Relaxed point defects in KNaPrNbO5 (P4/nmm)

Each is one defect in a periodic cell, named by the atoms that it adds and removes. Nearby atoms may have rearranged, and its site needn't be the most stable one. Unless it was free, the lattice is the bulk crystal's, which may come from another functional.

One Nb vacancy (K8Na8Nb7O40Pr8, charge -3), loosely relaxed in r2SCAN:
71
Lattice="-11.532 0 0 0 -11.532 0 -5.766 -5.766 8.2605" pbc="T T T"
K -4.389 -7.303 0.058
K -10.119 -7.189 0.15
K -10.018 -1.484 0.054
K -7.215 -10.107 0.213
O -1.517 -7.139 0.218
O -7.118 -1.551 0.231
O -7.312 -7.247 0.268
O -1.209 -1.194 0.345
Na -4.396 -4.389 1.881
Na -10.157 -10.143 2.016
Na -4.314 -10.12 2.02
Na -10.102 -4.302 2.023
Nb -7.163 -12.98 2.089
Nb -7.241 -7.204 2.11
Nb -12.975 -7.146 2.075
Nb -12.922 -12.914 2.183
O -8.576 -11.662 2.376
O -11.657 -8.553 2.437
O -8.577 -8.57 2.572
O -5.856 -8.517 2.633
O -2.75 -2.747 2.641
O -5.874 -11.65 2.693
O -2.762 -11.604 2.715
O -11.653 -5.857 2.676
O -8.545 -5.851 2.695
O -2.809 -5.836 2.709
O -5.834 -2.802 2.742
O -11.602 -2.744 2.699
O -2.769 -8.499 2.759
O -5.893 -5.874 2.771
O -8.506 -2.757 2.803
O -11.657 -11.644 3.118
Pr -4.293 -12.94 4.096
Pr -4.345 -7.201 4.137
Pr -12.936 -4.281 4.086
Pr -7.319 -10.025 4.18
Pr -12.926 -9.89 4.226
Pr -10.051 -7.341 4.213
Pr -7.21 -4.334 4.154
Pr -9.914 -12.902 4.272
O -8.407 -11.654 5.251
O -11.649 -8.476 5.329
O -8.551 -8.553 5.441
O -14.484 -14.475 5.542
O -14.51 -5.61 5.536
O -5.617 -14.514 5.564
O -11.373 -14.443 5.571
O -5.549 -11.46 5.591
O -14.414 -11.344 5.598
O -5.643 -8.777 5.562
O -14.572 -8.672 5.647
O -11.455 -5.575 5.555
O -8.775 -5.645 5.609
O -5.629 -5.631 5.62
O -8.697 -14.568 5.679
Nb -10.107 -15.853 6.196
Nb -15.814 -15.819 6.162
Nb -15.842 -10.088 6.193
Na -7.099 -13.037 6.251
Na -12.878 -12.895 6.328
Na -13.032 -7.091 6.254
Na -7.139 -7.147 6.337
O -11.181 -11.356 6.717
K -7.899 -10.309 7.495
K -10.264 -7.916 7.54
O -10.502 -10.57 7.842
O -15.818 -15.821 8.021
O -10.143 -15.846 8.053
O -15.829 -10.089 8.051
K -13.005 -10.138 8.093
K -7.265 -15.787 8.242

One Nb vacancy (K8Na8Nb7O40Pr8, charge -1), loosely relaxed in r2SCAN:
71
Lattice="-11.532 0 0 0 -11.532 0 -5.766 -5.766 8.2605" pbc="T T T"
K -1.511 -10.046 0.015
K -4.327 -7.317 0.133
K -7.219 -10.102 0.153
K -10.117 -7.246 0.211
O -7.181 -7.143 0.231
O -1.497 -7.108 0.218
O -7.255 -1.45 0.24
O -1.259 -1.304 0.319
Na -4.333 -4.376 1.902
Na -10.148 -10.184 2.031
Na -4.369 -10.117 2.012
Na -10.093 -4.346 1.988
Nb -7.179 -12.98 2.096
Nb -7.249 -7.188 2.093
Nb -1.46 -7.14 2.068
Nb -12.959 -12.939 2.164
O -11.683 -8.554 2.475
O -8.594 -8.577 2.5
O -2.757 -2.775 2.626
O -5.881 -11.66 2.653
O -2.786 -11.622 2.652
O -2.823 -8.49 2.688
O -11.665 -5.858 2.673
O -8.558 -5.886 2.714
O -5.881 -5.872 2.714
O -2.816 -5.842 2.736
O -11.602 -2.765 2.723
O -8.541 -2.789 2.741
O -5.867 -2.811 2.652
O -8.536 -11.672 2.784
O -5.931 -8.532 2.756
O -11.687 -11.671 3.111
Pr -10.008 -13.068 4.121
Pr -4.334 -12.96 4.066
Pr -13.008 -9.88 4.11
Pr -4.37 -7.202 4.145
Pr -7.232 -4.352 4.135
Pr -12.971 -4.321 4.11
Pr -7.361 -9.957 4.226
Pr -10.126 -7.375 4.202
O -11.664 -8.637 5.392
O -8.57 -8.516 5.394
O -14.546 -14.508 5.498
O -5.67 -14.507 5.525
O -14.457 -11.403 5.545
O -5.678 -11.437 5.519
O -8.748 -14.525 5.598
O -11.43 -14.442 5.589
O -14.601 -8.725 5.61
O -14.549 -5.631 5.574
O -11.462 -5.599 5.568
O -8.786 -5.622 5.618
O -5.668 -5.635 5.577
O -5.668 -8.765 5.662
O -8.881 -11.455 5.815
Nb -10.121 -15.851 6.191
Nb -4.341 -10.131 6.163
Na -13.032 -7.131 6.248
Nb -4.338 -4.296 6.154
Na -13.068 -13.054 6.286
Na -7.198 -12.997 6.274
Na -7.173 -7.112 6.313
O -10.186 -11.188 6.503
K -10.119 -7.768 7.585
O -10.025 -10.512 7.793
K -12.827 -10.048 7.933
K -7.36 -10.05 7.909
O -15.871 -15.839 8.015
O -10.137 -15.824 8.042
O -15.851 -10.163 8.015
K -15.832 -7.277 8.11

One Nb vacancy (K8Na8Nb7O40Pr8, charge +1), loosely relaxed in r2SCAN:
71
Lattice="-11.532 0 0 0 -11.532 0 -5.766 -5.766 8.2605" pbc="T T T"
K -1.444 -10.052 0.024
K -10.141 -7.27 0.069
K -4.366 -7.298 0.229
O -7.3 -7.227 0.238
O -1.51 -7.079 0.193
O -7.253 -1.417 0.242
O -1.34 -1.328 0.288
Na -4.302 -10.124 1.936
Na -10.109 -4.435 1.93
Nb -1.453 -7.17 2.046
Na -4.332 -4.353 1.967
Nb -12.99 -12.95 2.132
Na -10.075 -10.182 2.066
Nb -7.274 -7.197 2.094
Nb -7.19 -1.487 2.086
O -11.658 -8.581 2.437
O -5.86 -11.649 2.609
O -2.801 -11.644 2.633
O -5.873 -8.558 2.62
O -11.614 -2.822 2.633
O -8.56 -2.845 2.596
O -2.759 -2.79 2.65
O -2.799 -8.51 2.66
O -8.574 -5.904 2.699
O -5.895 -5.906 2.663
O -2.798 -5.859 2.693
O -5.873 -2.804 2.668
O -8.541 -8.573 2.822
O -11.652 -5.925 2.768
O -8.495 -11.738 2.929
O -11.688 -11.707 3.057
Pr -10.087 -13.207 3.958
Pr -7.058 -10.077 3.97
Pr -4.312 -13.001 4.092
Pr -13.017 -9.917 4.076
Pr -4.345 -7.213 4.116
Pr -12.986 -4.35 4.116
Pr -7.221 -4.384 4.106
Pr -10.231 -7.361 4.2
O -11.669 -8.657 5.343
O -5.667 -14.552 5.531
O -14.543 -14.545 5.531
O -8.733 -14.52 5.5
O -5.677 -11.483 5.478
O -14.47 -11.421 5.539
O -5.711 -8.804 5.536
O -14.548 -5.667 5.537
O -5.678 -5.683 5.543
O -11.412 -14.458 5.56
O -14.621 -8.744 5.592
O -8.789 -5.716 5.584
O -11.466 -5.602 5.632
O -8.878 -10.229 5.765
O -8.759 -8.852 5.925
Nb -4.35 -10.146 6.129
Na -13.04 -7.175 6.248
Nb -10.08 -4.333 6.15
Nb -4.344 -4.348 6.156
Na -13.069 -13.064 6.283
Na -7.153 -13.042 6.255
Na -7.171 -7.199 6.305
O -10.145 -10.915 6.793
K -12.864 -10.019 7.921
K -10.15 -7.401 7.946
O -15.856 -15.907 8.015
O -10.058 -15.825 7.99
O -10.116 -10.258 7.989
O -15.909 -10.164 7.971
K -7.313 -10.008 8.13
K -15.848 -7.308 8.121
K -12.935 -15.885 8.157

One Nb vacancy (K8Na8Nb7O40Pr8, charge +3), loosely relaxed in r2SCAN:
71
Lattice="-11.532 0 0 0 -11.532 0 -5.766 -5.766 8.2605" pbc="T T T"
K -4.284 -7.322 0.177
O -7.194 -7.199 0.2
K -7.376 -4.309 0.219
O -1.347 -7.245 0.257
O -7.284 -1.357 0.263
O -1.356 -1.375 0.277
Na -4.31 -10.125 1.907
Na -10.111 -4.42 1.913
Na -4.318 -4.341 1.916
Nb -7.183 -7.207 2.048
Nb -12.977 -13.006 2.117
Nb -7.199 -12.982 2.1
Na -10.097 -10.151 2.132
Nb -12.933 -7.221 2.108
O -2.803 -11.662 2.625
O -5.847 -11.634 2.616
O -2.783 -8.559 2.615
O -5.82 -8.544 2.598
O -5.855 -5.87 2.618
O -2.749 -5.888 2.623
O -11.62 -2.854 2.604
O -8.547 -2.853 2.584
O -5.87 -2.79 2.618
O -2.769 -2.815 2.631
O -8.486 -8.556 2.73
O -11.587 -5.923 2.729
O -8.54 -5.91 2.68
O -11.663 -8.557 2.928
O -8.498 -11.732 2.995
O -11.694 -11.742 3.051
Pr -10.078 -13.252 3.929
Pr -13.171 -10.099 4.002
Pr -7.029 -10.073 3.951
Pr -4.333 -13.031 4.101
Pr -10.022 -7.188 4.072
Pr -4.311 -7.208 4.107
Pr -12.974 -4.38 4.123
Pr -7.169 -4.356 4.112
O -9.306 -9.617 5.152
O -14.517 -14.568 5.522
O -5.635 -14.569 5.521
O -11.427 -14.535 5.526
O -8.745 -14.492 5.536
O -14.556 -11.477 5.522
O -5.732 -11.452 5.518
O -14.549 -8.782 5.533
O -5.684 -8.772 5.51
O -14.497 -5.702 5.545
O -8.713 -5.658 5.539
O -5.634 -5.687 5.516
O -11.392 -5.738 5.586
O -8.891 -8.669 6.019
Nb -4.358 -10.134 6.119
Nb -10.074 -4.352 6.128
O -11.814 -9.658 6.166
Nb -4.303 -4.368 6.159
Na -7.105 -13.093 6.297
Na -13.044 -13.05 6.251
Na -12.987 -7.267 6.299
Na -7.134 -7.169 6.302
O -10.708 -10.439 6.503
O -10.119 -9.995 7.625
O -15.854 -15.9 8.02
O -10.063 -15.851 7.963
O -15.914 -10.136 7.958
K -12.955 -15.862 8.147
K -15.846 -7.272 8.12
K -7.212 -15.87 8.167
K -15.822 -13.016 8.202
K -7.22 -10.05 8.229
K -10.098 -7.189 8.248

One Nb vacancy (K8Na8Nb7O40Pr8, charge -4, atomic moments summing to 0.8 μB), loosely relaxed in r2SCAN:
71
Lattice="-11.532 0 0 0 -11.532 0 -5.766 -5.766 8.2605" pbc="T T T"
O -4.324 -4.321 0.033
K -7.17 -10.091 0.236
K -1.48 -10.091 0.222
K -10.088 -7.169 0.23
O -7.127 -7.129 0.249
O -1.514 -7.136 0.25
K -10.088 -1.478 0.227
O -7.133 -1.518 0.249
O -1.516 -1.518 0.248
Na -10.089 -10.09 1.994
Nb -12.996 -12.996 2.11
Nb -7.18 -13 2.111
Na -4.323 -10.09 2.06
Nb -12.997 -7.184 2.112
Nb -7.182 -7.183 2.112
Na -10.088 -4.324 2.06
Na -4.316 -4.335 2.155
O -11.631 -11.631 2.5
O -8.546 -11.634 2.507
O -11.631 -8.547 2.508
O -8.547 -8.549 2.498
O -5.869 -11.663 2.722
O -2.776 -11.661 2.723
O -5.871 -8.522 2.724
O -2.777 -8.521 2.723
O -11.659 -5.869 2.718
O -8.518 -5.871 2.724
O -11.656 -2.774 2.724
O -8.516 -2.779 2.725
O -5.861 -5.865 2.817
O -2.781 -5.867 2.822
O -5.857 -2.79 2.804
O -2.783 -2.787 2.81
Pr -4.323 -12.934 4.157
Pr -10.089 -12.808 4.248
Pr -12.81 -10.088 4.245
Pr -7.371 -10.091 4.248
Pr -10.092 -7.369 4.244
Pr -4.324 -7.25 4.161
Pr -12.93 -4.323 4.158
Pr -7.246 -4.324 4.16
O -11.631 -11.628 5.422
O -8.563 -11.616 5.44
O -11.622 -8.557 5.431
O -8.552 -8.549 5.418
O -14.531 -14.527 5.611
O -11.424 -14.539 5.629
O -8.757 -14.538 5.63
O -5.652 -14.528 5.612
O -14.543 -11.423 5.627
O -5.641 -11.422 5.625
O -14.542 -8.757 5.628
O -5.641 -8.757 5.629
O -14.529 -5.649 5.617
O -11.421 -5.638 5.621
O -8.756 -5.636 5.628
O -5.651 -5.649 5.616
Nb -15.856 -15.854 6.203
Nb -10.09 -15.855 6.227
Nb -15.857 -10.091 6.227
Na -13.038 -13.035 6.275
Na -7.146 -13.031 6.276
Na -13.034 -7.143 6.273
Na -7.144 -7.143 6.273
K -10.093 -12.665 7.68
K -12.668 -10.084 7.675
K -7.51 -10.085 7.681
K -10.093 -7.51 7.675
O -15.858 -15.85 8.06
O -10.095 -15.858 8.089
O -15.858 -10.088 8.09

One Nb vacancy (K8Na8Nb7O40Pr8, charge -2, atomic moments summing to 0.8 μB), loosely relaxed in r2SCAN:
71
Lattice="-11.532 0 0 0 -11.532 0 -5.766 -5.766 8.2605" pbc="T T T"
K -10.023 -1.474 0.008
K -10.116 -7.212 0.13
K -7.219 -10.11 0.178
K -4.299 -7.386 0.155
O -7.245 -7.205 0.231
O -1.508 -7.104 0.203
O -7.08 -1.521 0.205
O -1.23 -1.215 0.337
Na -10.161 -10.158 2.014
Na -4.335 -10.127 2.021
Na -10.116 -4.334 2.015
Na -4.341 -4.334 1.985
Nb -7.237 -7.213 2.087
Nb -12.966 -7.135 2.062
Nb -7.134 -1.443 2.063
Nb -12.929 -12.922 2.18
O -8.567 -11.683 2.405
O -11.672 -8.56 2.441
O -8.579 -8.577 2.555
O -5.87 -8.52 2.643
O -2.75 -2.75 2.644
O -5.876 -11.648 2.706
O -2.771 -11.609 2.702
O -2.792 -8.48 2.707
O -11.647 -5.869 2.7
O -8.536 -5.869 2.691
O -5.877 -5.87 2.703
O -2.799 -5.828 2.698
O -11.607 -2.761 2.678
O -8.478 -2.796 2.714
O -5.821 -2.797 2.721
O -11.672 -11.668 3.154
Pr -4.296 -12.94 4.106
Pr -4.357 -7.206 4.127
Pr -7.208 -4.354 4.134
Pr -12.936 -4.291 4.094
Pr -9.885 -12.986 4.156
Pr -7.372 -10.051 4.198
Pr -12.984 -9.879 4.159
Pr -10.061 -7.381 4.219
O -8.566 -11.627 5.312
O -11.632 -8.584 5.355
O -14.491 -14.487 5.538
O -8.57 -8.572 5.466
O -14.516 -5.62 5.525
O -8.691 -14.588 5.621
O -5.626 -14.519 5.552
O -11.367 -14.431 5.571
O -5.584 -11.459 5.583
O -14.421 -11.356 5.599
O -5.661 -8.783 5.566
O -14.591 -8.68 5.622
O -8.778 -5.66 5.605
O -11.455 -5.588 5.568
O -5.636 -5.639 5.58
Na -7.143 -13.022 6.229
Nb -4.33 -10.093 6.18
Na -13.023 -7.126 6.232
Nb -10.1 -4.327 6.182
Nb -4.292 -4.297 6.151
Na -12.938 -12.953 6.283
Na -7.138 -7.148 6.321
O -11.1 -11.205 6.961
K -7.706 -10.219 7.581
K -10.195 -7.696 7.6
O -10.474 -10.498 7.949
O -10.118 -15.856 8.042
O -15.833 -15.842 8.009
O -15.866 -10.09 8.039
K -7.243 -15.789 8.221
K -13.118 -10.042 8.233

One Nb vacancy (K8Na8Nb7O40Pr8, atomic moments summing to 0.9 μB), loosely relaxed in r2SCAN:
71
Lattice="-11.532 0 0 0 -11.532 0 -5.766 -5.766 8.2605" pbc="T T T"
K -7.201 -10.085 0.042
K -10.109 -7.27 0.156
K -4.317 -7.319 0.195
O -7.183 -7.12 0.214
O -1.469 -7.101 0.214
O -7.245 -1.39 0.25
O -1.334 -1.334 0.292
Na -4.331 -4.343 1.948
Na -10.119 -10.192 2.04
Na -4.346 -10.114 1.988
Na -10.094 -4.396 1.962
Nb -7.173 -12.963 2.103
Nb -12.991 -12.949 2.14
Nb -7.242 -7.175 2.075
Nb -12.967 -7.145 2.067
O -11.662 -8.565 2.514
O -8.57 -8.575 2.523
O -8.544 -2.809 2.641
O -5.867 -11.637 2.656
O -2.79 -11.619 2.651
O -5.908 -8.524 2.724
O -2.8 -8.494 2.681
O -11.647 -5.885 2.723
O -8.549 -5.898 2.731
O -5.869 -5.868 2.679
O -2.798 -5.844 2.7
O -11.625 -2.798 2.659
O -5.871 -2.79 2.667
O -2.775 -2.772 2.654
O -8.51 -11.689 2.906
O -11.69 -11.692 3.06
Pr -10.055 -13.156 4.013
Pr -4.337 -12.96 4.089
Pr -13.013 -9.912 4.084
Pr -7.262 -9.943 4.142
Pr -4.346 -7.195 4.132
Pr -7.221 -4.351 4.119
Pr -12.974 -4.336 4.115
Pr -10.106 -7.409 4.221
O -11.608 -8.723 5.447
O -8.578 -8.638 5.449
O -14.541 -14.518 5.522
O -8.745 -14.518 5.532
O -5.671 -14.509 5.548
O -14.474 -11.415 5.526
O -5.709 -11.42 5.524
O -5.665 -5.64 5.547
O -11.43 -14.458 5.562
O -14.57 -8.738 5.594
O -5.641 -8.748 5.62
O -14.541 -5.645 5.557
O -11.448 -5.622 5.598
O -8.77 -5.642 5.618
O -9.235 -11.472 5.95
Nb -4.333 -10.127 6.145
Na -13.013 -7.164 6.247
Nb -10.103 -4.324 6.166
Nb -4.337 -4.31 6.155
Na -13.064 -13.046 6.273
Na -7.213 -12.994 6.267
Na -7.166 -7.142 6.284
O -10.353 -10.981 6.638
K -10.092 -7.588 7.693
O -10.014 -10.409 7.872
O -15.868 -15.878 8.015
O -10.104 -15.808 8.015
O -15.85 -10.156 7.993
K -12.897 -10.003 8.023
K -7.291 -10.004 7.952
K -15.844 -7.282 8.112
K -7.249 -15.821 8.253

One Nb vacancy (K8Na8Nb7O40Pr8, charge +2, atomic moments summing to 0.9 μB), loosely relaxed in r2SCAN:
71
Lattice="-11.532 0 0 0 -11.532 0 -5.766 -5.766 8.2605" pbc="T T T"
K -10.036 -7.267 0.005
K -4.278 -7.274 0.124
O -7.12 -7.138 0.176
K -7.357 -4.289 0.228
O -1.363 -7.246 0.255
O -1.383 -1.384 0.28
O -7.253 -1.339 0.27
Na -4.322 -10.123 1.923
Na -10.11 -4.429 1.927
Na -4.33 -4.339 1.935
Nb -7.157 -7.189 2.025
Nb -12.991 -13.004 2.126
Nb -7.174 -12.966 2.111
Nb -12.936 -7.214 2.109
Na -10.089 -10.165 2.175
O -8.487 -8.551 2.522
O -2.776 -8.564 2.647
O -5.828 -8.526 2.632
O -2.753 -5.891 2.638
O -8.536 -2.856 2.587
O -11.62 -2.849 2.601
O -5.853 -11.622 2.661
O -2.789 -11.645 2.655
O -11.592 -5.926 2.719
O -8.524 -5.914 2.695
O -5.845 -5.856 2.671
O -5.865 -2.783 2.659
O -2.77 -2.806 2.665
O -11.665 -8.562 2.89
O -8.497 -11.743 2.96
O -11.695 -11.751 3.055
Pr -10.064 -13.246 3.93
Pr -13.128 -10.078 4.047
Pr -7.126 -10.012 4.018
Pr -4.336 -13.009 4.114
Pr -9.978 -7.279 4.067
Pr -4.311 -7.214 4.118
Pr -12.966 -4.387 4.123
Pr -7.171 -4.357 4.123
O -9.377 -9.699 4.875
O -14.51 -14.563 5.541
O -11.427 -14.55 5.512
O -5.629 -14.564 5.539
O -14.549 -11.474 5.53
O -5.746 -11.433 5.545
O -14.536 -8.78 5.544
O -5.642 -8.757 5.542
O -5.631 -5.684 5.546
O -8.752 -14.49 5.551
O -8.664 -8.685 5.626
O -11.38 -5.761 5.575
O -14.495 -5.695 5.55
O -8.71 -5.651 5.561
Nb -4.353 -10.131 6.133
Nb -10.082 -4.369 6.131
Na -13.029 -13.046 6.242
O -11.811 -9.483 6.231
Nb -15.831 -4.364 6.172
Na -7.095 -13.103 6.303
Na -13 -7.253 6.31
Na -7.139 -7.175 6.285
O -10.855 -10.449 6.624
O -10.262 -10.136 7.841
O -15.856 -15.906 8.031
O -10.084 -15.868 7.97
O -15.903 -10.132 7.976
K -10.104 -7.323 8.038
K -7.293 -10.044 8.112
K -15.847 -7.277 8.144
K -7.225 -15.881 8.189
K -12.969 -15.839 8.23
